Relaxed structures: P63/mcm Hf5Ge3(10-10) on Fm-3m Cu(110)

2 cells of Hf5Ge3(10-10) on 9 of Cu(110), with [1-210] along [1-10]; the film is strained by −2.7% and −4.5% in the plane and +2.6% along its normal. The learned potential PET-MAD placed the film on the substrate, for up to three pairs of terminations. DFT then relaxed up to 6 Å on each side of the interface, with the rest of the substrate held and the rest of the film rigid, and the same atoms of each slab alone.

The interface (90 Cu, 24 Ge and 40 Hf atoms), relaxed in r2SCAN+rVV10:
154
Lattice="7.5718 0 0 0 10.7081 0 0 0 38.4" pbc="T T F"
Cu 1.266 1.783 6.577
Cu 3.789 1.783 6.577
Cu 6.313 1.783 6.577
Cu 1.266 5.352 6.577
Cu 3.789 5.352 6.577
Cu 6.313 5.352 6.577
Cu 1.266 8.921 6.577
Cu 3.789 8.921 6.577
Cu 6.313 8.921 6.577
Cu 0.004 3.568 7.712
Cu 2.528 3.568 7.712
Cu 5.052 3.568 7.712
Cu 0.004 7.137 7.712
Cu 2.528 7.137 7.712
Cu 5.052 7.137 7.712
Cu 0.004 10.706 7.712
Cu 2.528 10.706 7.712
Cu 5.052 10.706 7.712
Cu 1.267 1.785 9.01
Cu 3.791 1.785 9.01
Cu 6.315 1.785 9.01
Cu 1.267 5.354 9.01
Cu 3.791 5.354 9.01
Cu 6.315 5.354 9.01
Cu 1.267 8.924 9.01
Cu 3.791 8.924 9.01
Cu 6.315 8.924 9.01
Cu 0.001 0 10.245
Cu 2.525 0 10.245
Cu 5.049 0 10.245
Cu 0.001 3.569 10.245
Cu 2.525 3.569 10.245
Cu 5.049 3.569 10.245
Cu 0.001 7.139 10.245
Cu 2.525 7.139 10.245
Cu 5.049 7.139 10.245
Cu 1.262 1.785 11.483
Cu 3.786 1.785 11.483
Cu 6.31 1.785 11.483
Cu 1.262 5.354 11.483
Cu 3.786 5.354 11.483
Cu 6.31 5.354 11.483
Cu 1.262 8.924 11.483
Cu 3.786 8.924 11.483
Cu 6.31 8.924 11.483
Cu 5.031 0.007 12.743
Cu 7.569 0.009 12.712
Cu 5.031 3.562 12.743
Cu 7.569 3.56 12.712
Cu 0.001 7.138 12.726
Cu 2.516 7.138 12.731
Cu 5.044 7.138 12.74
Cu 2.531 0.01 12.774
Cu 2.53 3.559 12.774
Cu 1.285 1.784 14.017
Cu 6.277 1.784 13.993
Cu 1.251 5.332 14.004
Cu 6.3 5.349 13.996
Cu 3.771 5.359 14.009
Cu 1.251 8.945 14.003
Cu 3.771 8.917 14.009
Cu 6.3 8.927 13.996
Cu 3.771 1.784 14.109
Cu 7.555 0.039 15.158
Cu 7.555 3.529 15.158
Cu 5.012 3.604 15.233
Cu 2.487 7.138 15.202
Cu 7.544 7.138 15.185
Cu 5.012 10.672 15.233
Cu 5.042 7.138 15.254
Cu 2.538 3.586 15.363
Cu 2.538 10.69 15.363
Cu 1.404 1.783 16.512
Cu 5.958 1.784 16.493
Cu 6.312 5.322 16.522
Cu 1.2 5.383 16.525
Cu 3.769 5.401 16.52
Cu 1.2 8.893 16.524
Cu 3.769 8.875 16.519
Cu 6.312 8.953 16.52
Cu 7.498 0.244 17.49
Cu 3.561 1.782 17.544
Cu 7.5 3.323 17.489
Cu 7.499 7.138 17.626
Cu 4.965 3.736 17.725
Cu 2.63 7.138 17.654
Cu 4.966 10.538 17.724
Cu 5.143 7.138 17.792
Cu 2.34 3.956 18.076
Cu 2.34 10.317 18.076
Hf 1.218 1.782 19.453
Hf 6.795 4.592 19.562
Hf 6.795 9.674 19.56
Hf 1.25 7.133 19.759
Hf 3.963 5.766 19.852
Hf 3.962 8.502 19.855
Hf 4.05 0.456 20.099
Hf 4.051 3.105 20.101
Ge 6.369 1.778 20.521
Ge 1.689 4.428 20.55
Ge 6.26 7.133 20.537
Ge 1.688 9.843 20.549
Ge 2.544 1.778 22.04
Ge 5.465 4.487 22.04
Ge 5.465 9.785 22.04
Ge 2.605 7.132 22.071
Hf 0.219 0.436 22.478
Hf 0.219 3.125 22.471
Hf 0.228 5.804 22.498
Hf 0.229 8.464 22.491
Hf 3.048 4.453 23.039
Hf 3.047 9.81 23.038
Hf 4.976 1.781 23.062
Hf 4.991 7.136 23.073
Hf 2.243 1.77 24.804
Ge 6.991 1.793 24.803
Ge 1.05 4.448 24.804
Hf 5.799 4.466 24.803
Hf 2.243 7.124 24.804
Ge 6.991 7.147 24.803
Ge 1.05 9.802 24.804
Hf 5.799 9.82 24.803
Hf 5.005 1.785 26.606
Hf 3.038 4.449 26.606
Hf 5.005 7.139 26.606
Hf 3.038 9.803 26.606
Hf 0.237 0.442 27.112
Hf 0.236 3.119 27.12
Hf 0.237 5.796 27.112
Hf 0.236 8.473 27.12
Ge 2.559 1.776 27.567
Ge 5.484 4.462 27.566
Ge 2.559 7.13 27.567
Ge 5.484 9.816 27.566
Ge 6.351 1.778 29.084
Ge 1.69 4.458 29.085
Ge 6.351 7.133 29.084
Ge 1.69 9.812 29.085
Hf 4.021 3.116 29.545
Hf 4.021 8.47 29.545
Hf 4.021 0.44 29.551
Hf 4.021 5.794 29.551
Hf 1.208 1.781 30.121
Hf 6.831 4.455 30.122
Hf 1.208 7.135 30.121
Hf 6.831 9.809 30.122
Hf 5.947 1.778 31.748
Hf 2.089 4.458 31.75
Hf 5.947 7.132 31.748
Hf 2.089 9.812 31.75
Ge 3.178 1.783 31.898
Ge 4.86 4.452 31.899
Ge 3.178 7.137 31.898
Ge 4.86 9.806 31.899

The strained slab of P63/mcm Hf5Ge3(10-10) alone (24 Ge and 40 Hf atoms), relaxed in r2SCAN+rVV10:
64
Lattice="7.5718 0 0 0 10.7081 0 0 0 25.6" pbc="T T F"
Hf 1.315 1.782 6.7
Hf 6.708 4.451 6.699
Hf 1.315 7.136 6.7
Hf 6.708 9.805 6.699
Hf 4.011 0.439 7.103
Hf 4.011 3.116 7.117
Hf 4.012 5.793 7.103
Hf 4.012 8.47 7.117
Ge 6.359 1.774 7.479
Ge 1.664 4.459 7.478
Ge 6.359 7.128 7.478
Ge 1.664 9.813 7.478
Ge 2.563 1.774 9.128
Ge 5.46 4.458 9.128
Ge 2.563 7.128 9.128
Ge 5.46 9.813 9.127
Hf 0.226 0.439 9.525
Hf 0.226 3.116 9.517
Hf 0.226 5.793 9.525
Hf 0.226 8.47 9.517
Hf 5.007 1.78 10.056
Hf 3.017 4.452 10.056
Hf 5.007 7.134 10.056
Hf 3.017 9.806 10.056
Hf 2.234 1.767 11.849
Ge 6.981 1.79 11.848
Ge 1.041 4.445 11.848
Hf 5.79 4.463 11.848
Hf 2.234 7.122 11.849
Ge 6.981 7.144 11.848
Ge 1.041 9.799 11.848
Hf 5.79 9.817 11.848
Hf 4.995 1.782 13.651
Hf 3.029 4.446 13.651
Hf 4.995 7.136 13.651
Hf 3.029 9.8 13.651
Hf 0.228 0.439 14.157
Hf 0.227 3.116 14.164
Hf 0.228 5.793 14.157
Hf 0.227 8.47 14.164
Ge 2.55 1.773 14.612
Ge 5.475 4.459 14.611
Ge 2.55 7.127 14.612
Ge 5.475 9.813 14.611
Ge 6.341 1.776 16.129
Ge 1.681 4.455 16.129
Ge 6.341 7.13 16.129
Ge 1.681 9.809 16.129
Hf 4.011 0.437 16.595
Hf 4.012 3.113 16.59
Hf 4.011 5.791 16.595
Hf 4.012 8.467 16.59
Hf 1.199 1.778 17.165
Hf 6.822 4.452 17.167
Hf 1.199 7.132 17.165
Hf 6.822 9.806 17.167
Hf 5.938 1.775 18.793
Hf 2.08 4.455 18.794
Hf 5.938 7.129 18.793
Hf 2.08 9.809 18.794
Ge 3.169 1.78 18.943
Ge 4.851 4.449 18.943
Ge 3.169 7.134 18.943
Ge 4.851 9.804 18.943

The interface (90 Cu, 24 Ge and 40 Hf atoms), relaxed in r2SCAN+rVV10:
154
Lattice="7.5718 0 0 0 10.7081 0 0 0 40.32" pbc="T T F"
Cu 1.266 1.783 7.455
Cu 3.789 1.783 7.455
Cu 6.313 1.783 7.455
Cu 1.266 5.352 7.455
Cu 3.789 5.352 7.455
Cu 6.313 5.352 7.455
Cu 1.266 8.921 7.455
Cu 3.789 8.921 7.455
Cu 6.313 8.921 7.455
Cu 0.004 3.568 8.59
Cu 2.528 3.568 8.59
Cu 5.052 3.568 8.59
Cu 0.004 7.137 8.59
Cu 2.528 7.137 8.59
Cu 5.052 7.137 8.59
Cu 0.004 10.706 8.59
Cu 2.528 10.706 8.59
Cu 5.052 10.706 8.59
Cu 1.267 1.785 9.888
Cu 3.791 1.785 9.888
Cu 6.315 1.785 9.888
Cu 1.267 5.354 9.888
Cu 3.791 5.354 9.888
Cu 6.315 5.354 9.888
Cu 1.267 8.924 9.888
Cu 3.791 8.924 9.888
Cu 6.315 8.924 9.888
Cu 0.001 0 11.123
Cu 2.525 0 11.123
Cu 5.049 0 11.123
Cu 0.001 3.569 11.123
Cu 2.525 3.569 11.123
Cu 5.049 3.569 11.123
Cu 0.001 7.139 11.123
Cu 2.525 7.139 11.123
Cu 5.049 7.139 11.123
Cu 1.262 1.785 12.361
Cu 3.786 1.785 12.361
Cu 6.31 1.785 12.361
Cu 1.262 5.354 12.361
Cu 3.786 5.354 12.361
Cu 6.31 5.354 12.361
Cu 1.262 8.924 12.361
Cu 3.786 8.924 12.361
Cu 6.31 8.924 12.361
Cu 2.531 0.004 13.605
Cu 5.051 0.005 13.631
Cu 7.565 0.003 13.63
Cu 2.525 3.569 13.628
Cu 5.046 3.564 13.636
Cu 7.569 3.565 13.61
Cu 0 7.139 13.612
Cu 2.522 7.134 13.622
Cu 5.048 7.138 13.629
Cu 1.26 1.779 14.867
Cu 3.788 1.793 14.889
Cu 6.308 1.784 14.904
Cu 1.263 5.344 14.883
Cu 3.782 5.348 14.889
Cu 6.307 5.35 14.854
Cu 1.26 8.937 14.867
Cu 3.788 8.919 14.859
Cu 6.312 8.927 14.891
Cu 2.529 0.002 16.077
Cu 7.571 3.565 16.092
Cu 0.005 7.134 16.09
Cu 2.52 7.141 16.122
Cu 5.048 7.128 16.14
Cu 5.051 10.707 16.14
Cu 7.556 0.004 16.167
Cu 2.53 3.564 16.154
Cu 5.046 3.578 16.169
Cu 6.34 5.365 17.334
Cu 3.791 8.902 17.338
Cu 1.246 1.789 17.385
Cu 3.812 1.786 17.413
Cu 1.323 5.364 17.424
Cu 3.773 5.383 17.407
Cu 1.222 8.908 17.381
Cu 6.293 8.873 17.415
Cu 6.269 1.807 17.456
Cu 0.048 3.615 18.504
Cu 2.454 10.687 18.458
Cu 0.019 7.047 18.553
Cu 5.022 10.604 18.598
Cu 7.46 0.008 18.671
Cu 2.597 3.46 18.678
Cu 5.056 3.772 18.694
Cu 5.053 7.043 18.694
Cu 2.565 7.314 18.657
Ge 3.559 5.499 20.125
Ge 6.47 8.294 20.254
Ge 6.452 2.788 20.367
Ge 3.625 0.207 20.468
Hf 1.27 1.543 20.522
Hf 1.289 9.504 20.628
Hf 1.226 4.219 20.799
Hf 1.24 6.855 20.863
Hf 6.054 5.544 21.078
Hf 4.008 8.18 21.138
Hf 6.087 0.17 21.232
Hf 4 2.888 21.198
Ge 0.488 0.188 22.995
Ge 2.039 2.816 23.022
Hf 3.335 5.533 22.999
Ge 2.072 8.239 23.041
Hf 6.752 8.196 23.022
Hf 3.294 0.169 23.088
Hf 6.766 2.872 23.055
Ge 0.393 5.523 23.062
Hf 6.022 0.179 24.814
Hf 4.051 2.852 24.825
Hf 6.004 5.533 24.846
Hf 4.057 8.206 24.835
Hf 1.247 1.514 25.349
Hf 1.249 4.191 25.342
Hf 1.247 6.868 25.349
Hf 1.249 9.546 25.342
Ge 3.573 0.172 25.789
Ge 6.493 2.861 25.788
Ge 3.573 5.527 25.789
Ge 6.493 8.215 25.788
Ge 7.358 0.172 27.321
Ge 2.706 2.861 27.321
Ge 7.358 5.526 27.321
Ge 2.706 8.215 27.321
Hf 5.032 1.513 27.762
Hf 5.034 4.191 27.77
Hf 5.032 6.867 27.762
Hf 5.034 9.545 27.77
Hf 2.232 0.182 28.271
Hf 0.259 2.847 28.274
Hf 2.232 5.536 28.271
Hf 0.259 8.201 28.274
Ge 4.203 0.18 30.089
Hf 7.067 0.168 30.07
Ge 5.859 2.849 30.089
Hf 3.004 2.861 30.065
Ge 4.203 5.534 30.089
Hf 7.067 5.522 30.07
Hf 3.004 8.216 30.065
Ge 5.859 8.203 30.089
Hf 2.224 0.178 31.928
Hf 0.262 2.846 31.927
Hf 2.224 5.532 31.928
Hf 0.262 8.2 31.927
Hf 5.023 1.51 32.421
Hf 5.042 4.194 32.416
Hf 5.023 6.865 32.421
Hf 5.042 9.547 32.416
Ge 7.347 0.176 32.901
Ge 2.714 2.861 32.887
Ge 7.347 5.53 32.901
Ge 2.714 8.215 32.887

The strained slab of P63/mcm Hf5Ge3(10-10) alone (24 Ge and 40 Hf atoms), relaxed in r2SCAN+rVV10:
64
Lattice="7.5718 0 0 0 10.7081 0 0 0 25.92" pbc="T T F"
Ge 3.55 0.173 6.639
Ge 6.522 2.848 6.64
Ge 3.55 5.527 6.639
Ge 6.522 8.202 6.64
Hf 1.25 1.51 7.113
Hf 1.25 4.187 7.11
Hf 1.25 6.864 7.113
Hf 1.25 9.541 7.11
Hf 5.999 0.171 7.602
Hf 4.074 2.85 7.6
Hf 5.999 5.525 7.602
Hf 4.074 8.204 7.6
Ge 0.423 0.173 9.421
Ge 2.078 2.847 9.42
Ge 0.423 5.527 9.421
Ge 2.078 8.201 9.42
Hf 3.301 0.172 9.45
Hf 6.773 2.849 9.45
Hf 3.301 5.526 9.45
Hf 6.773 8.204 9.45
Hf 6.022 0.176 11.245
Hf 4.052 2.849 11.244
Hf 6.022 5.53 11.245
Hf 4.052 8.203 11.244
Hf 1.253 4.188 11.744
Hf 1.253 9.542 11.744
Hf 1.251 1.51 11.752
Hf 1.251 6.864 11.752
Ge 3.577 0.169 12.191
Ge 6.497 2.857 12.19
Ge 3.577 5.523 12.191
Ge 6.497 8.211 12.19
Ge 7.362 0.168 13.724
Ge 2.71 2.857 13.723
Ge 7.362 5.522 13.724
Ge 2.71 8.211 13.723
Hf 5.036 1.51 14.164
Hf 5.038 4.187 14.172
Hf 5.036 6.864 14.164
Hf 5.038 9.541 14.172
Hf 2.236 0.178 14.674
Hf 0.263 2.843 14.677
Hf 2.236 5.532 14.674
Hf 0.263 8.197 14.677
Ge 4.207 0.176 16.492
Hf 7.071 0.164 16.473
Ge 5.863 2.846 16.492
Hf 3.007 2.858 16.468
Ge 4.207 5.53 16.492
Hf 7.071 5.518 16.473
Hf 3.007 8.212 16.468
Ge 5.863 8.2 16.492
Hf 2.228 0.174 18.33
Hf 0.266 2.843 18.33
Hf 2.228 5.528 18.33
Hf 0.266 8.197 18.33
Hf 5.027 1.507 18.823
Hf 5.045 4.19 18.818
Hf 5.027 6.861 18.823
Hf 5.045 9.544 18.818
Ge 7.351 0.172 19.303
Ge 2.718 2.857 19.29
Ge 7.351 5.526 19.303
Ge 2.718 8.212 19.29

The interface (90 Cu, 24 Ge and 40 Hf atoms), relaxed in r2SCAN+rVV10:
154
Lattice="7.5718 0 0 0 10.7081 0 0 0 38.4" pbc="T T F"
Cu 1.266 1.783 6.602
Cu 3.789 1.783 6.602
Cu 6.313 1.783 6.602
Cu 1.266 5.352 6.602
Cu 3.789 5.352 6.602
Cu 6.313 5.352 6.602
Cu 1.266 8.921 6.602
Cu 3.789 8.921 6.602
Cu 6.313 8.921 6.602
Cu 0.004 3.568 7.737
Cu 2.528 3.568 7.737
Cu 5.052 3.568 7.737
Cu 0.004 7.137 7.737
Cu 2.528 7.137 7.737
Cu 5.052 7.137 7.737
Cu 0.004 10.706 7.737
Cu 2.528 10.706 7.737
Cu 5.052 10.706 7.737
Cu 1.267 1.785 9.034
Cu 3.791 1.785 9.034
Cu 6.315 1.785 9.034
Cu 1.267 5.354 9.034
Cu 3.791 5.354 9.034
Cu 6.315 5.354 9.034
Cu 1.267 8.924 9.034
Cu 3.791 8.924 9.034
Cu 6.315 8.924 9.034
Cu 0.001 0 10.269
Cu 2.525 0 10.269
Cu 5.049 0 10.269
Cu 0.001 3.569 10.269
Cu 2.525 3.569 10.269
Cu 5.049 3.569 10.269
Cu 0.001 7.139 10.269
Cu 2.525 7.139 10.269
Cu 5.049 7.139 10.269
Cu 1.262 1.785 11.508
Cu 3.786 1.785 11.508
Cu 6.31 1.785 11.508
Cu 1.262 5.354 11.508
Cu 3.786 5.354 11.508
Cu 6.31 5.354 11.508
Cu 1.262 8.924 11.508
Cu 3.786 8.924 11.508
Cu 6.31 8.924 11.508
Cu 2.517 7.16 12.741
Cu 5.051 10.687 12.739
Cu -0.001 3.569 12.755
Cu 2.524 3.567 12.754
Cu 5.046 3.574 12.752
Cu 5.049 7.15 12.798
Cu 0 7.154 12.779
Cu 2.521 10.697 12.798
Cu 7.57 10.695 12.78
Cu 1.267 1.77 14.034
Cu 3.773 1.766 14.01
Cu 6.328 1.779 14.007
Cu 1.237 5.36 14.007
Cu 3.793 5.375 14.015
Cu 6.303 5.368 14.032
Cu 3.784 8.923 14.059
Cu 6.319 8.898 14.082
Cu 1.249 8.954 14.084
Cu 5.069 0.01 15.157
Cu 2.514 3.596 15.207
Cu 5.049 3.55 15.203
Cu 7.567 3.565 15.245
Cu 2.495 7.131 15.159
Cu 7.567 0.008 15.321
Cu 0 7.136 15.312
Cu 5.057 7.137 15.386
Cu 2.511 10.707 15.393
Cu 3.626 1.952 16.496
Cu 6.212 1.961 16.531
Cu 1.335 5.176 16.532
Cu 3.944 5.187 16.522
Cu 1.255 1.857 16.572
Cu 6.313 5.273 16.566
Cu 3.782 8.918 16.607
Cu 1.256 8.902 16.708
Cu 6.304 8.952 16.701
Cu 4.876 0.193 17.437
Cu 2.681 6.938 17.44
Cu 7.414 0.276 17.747
Cu 0.135 6.875 17.729
Cu 7.556 3.551 17.794
Cu 5.016 7.169 17.988
Cu 2.551 10.656 18.021
Cu 4.451 2.48 18.636
Cu 2.955 4.498 18.552
Hf 1.895 2.147 19.542
Ge 6.662 2.099 19.522
Hf 5.541 4.902 19.511
Ge 0.796 4.974 19.538
Hf 2.065 7.619 19.728
Ge 6.714 7.609 19.679
Ge 0.788 10.128 19.665
Hf 5.434 10.125 19.716
Hf 4.727 2.159 21.391
Hf 2.758 4.882 21.373
Hf 4.707 7.528 21.413
Hf 2.779 10.223 21.413
Hf 7.527 3.521 21.845
Hf 7.526 0.852 21.885
Hf 7.528 6.191 21.895
Hf 7.53 8.876 21.937
Ge 2.278 2.188 22.328
Ge 5.204 4.855 22.319
Ge 2.274 7.534 22.418
Ge 5.211 10.214 22.413
Ge 6.075 2.184 23.886
Ge 1.414 4.858 23.883
Ge 6.067 7.531 23.906
Ge 1.419 10.222 23.904
Hf 3.744 3.522 24.328
Hf 3.739 0.852 24.351
Hf 3.749 6.191 24.351
Hf 3.743 8.876 24.361
Hf 0.941 2.19 24.855
Hf 6.546 4.853 24.854
Hf 0.941 7.544 24.855
Hf 6.546 10.207 24.854
Ge 2.927 2.196 26.657
Hf 5.751 2.173 26.658
Hf 1.736 4.869 26.657
Ge 4.559 4.851 26.657
Ge 2.927 7.55 26.657
Hf 5.751 7.527 26.658
Hf 1.736 10.223 26.657
Ge 4.559 10.205 26.657
Hf 0.947 2.186 28.447
Hf 6.537 4.853 28.446
Hf 0.947 7.54 28.447
Hf 6.537 10.207 28.446
Hf 3.742 0.844 28.991
Hf 3.742 3.521 29
Hf 3.742 6.198 28.991
Hf 3.742 8.875 29
Ge 6.074 2.178 29.369
Ge 1.411 4.867 29.368
Ge 6.074 7.532 29.369
Ge 1.411 10.221 29.368
Ge 2.295 2.183 31.035
Ge 5.192 4.862 31.031
Ge 2.295 7.537 31.035
Ge 5.192 10.216 31.031
Hf 7.53 0.843 31.369
Hf 7.529 3.519 31.35
Hf 7.53 6.197 31.369
Hf 7.529 8.873 31.35
Hf 4.801 2.184 31.847
Hf 2.685 4.863 31.846
Hf 4.801 7.538 31.847
Hf 2.685 10.217 31.846

The strained slab of P63/mcm Hf5Ge3(10-10) alone (24 Ge and 40 Hf atoms), relaxed in r2SCAN+rVV10:
64
Lattice="7.5718 0 0 0 10.7081 0 0 0 25.6" pbc="T T F"
Ge 6.713 2.186 6.633
Ge 0.78 4.861 6.632
Ge 6.713 7.54 6.633
Ge 0.78 10.215 6.632
Hf 1.925 2.184 6.834
Hf 5.568 4.863 6.834
Hf 1.925 7.539 6.834
Hf 5.568 10.217 6.834
Hf 4.71 2.185 8.435
Hf 2.783 4.862 8.435
Hf 4.71 7.539 8.435
Hf 2.783 10.216 8.435
Hf 7.532 0.847 8.991
Hf 7.533 3.524 8.993
Hf 7.532 6.201 8.991
Hf 7.533 8.878 8.993
Ge 2.289 2.184 9.488
Ge 5.204 4.864 9.488
Ge 2.289 7.538 9.488
Ge 5.204 10.217 9.488
Ge 6.071 2.181 10.979
Ge 1.422 4.866 10.978
Ge 6.071 7.535 10.979
Ge 1.422 10.22 10.978
Hf 3.747 3.524 11.443
Hf 3.747 8.878 11.443
Hf 3.747 0.847 11.45
Hf 3.747 6.201 11.45
Hf 6.549 4.855 11.95
Hf 6.549 10.209 11.95
Hf 0.944 2.192 11.951
Hf 0.944 7.546 11.951
Ge 2.93 2.198 13.753
Hf 5.754 2.175 13.754
Hf 1.739 4.871 13.753
Ge 4.562 4.853 13.753
Hf 5.754 7.529 13.754
Ge 2.93 7.552 13.753
Hf 1.739 10.225 13.753
Ge 4.562 10.207 13.753
Hf 0.951 2.188 15.542
Hf 6.541 4.855 15.541
Hf 0.951 7.542 15.542
Hf 6.541 10.209 15.541
Hf 3.746 0.846 16.087
Hf 3.745 3.523 16.096
Hf 3.746 6.2 16.087
Hf 3.745 8.877 16.096
Ge 6.077 2.18 16.465
Ge 1.414 4.869 16.463
Ge 6.077 7.534 16.465
Ge 1.414 10.223 16.463
Ge 2.298 2.185 18.131
Ge 5.196 4.864 18.127
Ge 2.298 7.539 18.131
Ge 5.196 10.218 18.127
Hf 7.532 3.522 18.446
Hf 7.532 8.876 18.446
Hf 7.534 0.845 18.464
Hf 7.534 6.199 18.464
Hf 4.804 2.186 18.943
Hf 2.689 4.865 18.942
Hf 4.804 7.54 18.943
Hf 2.689 10.22 18.942
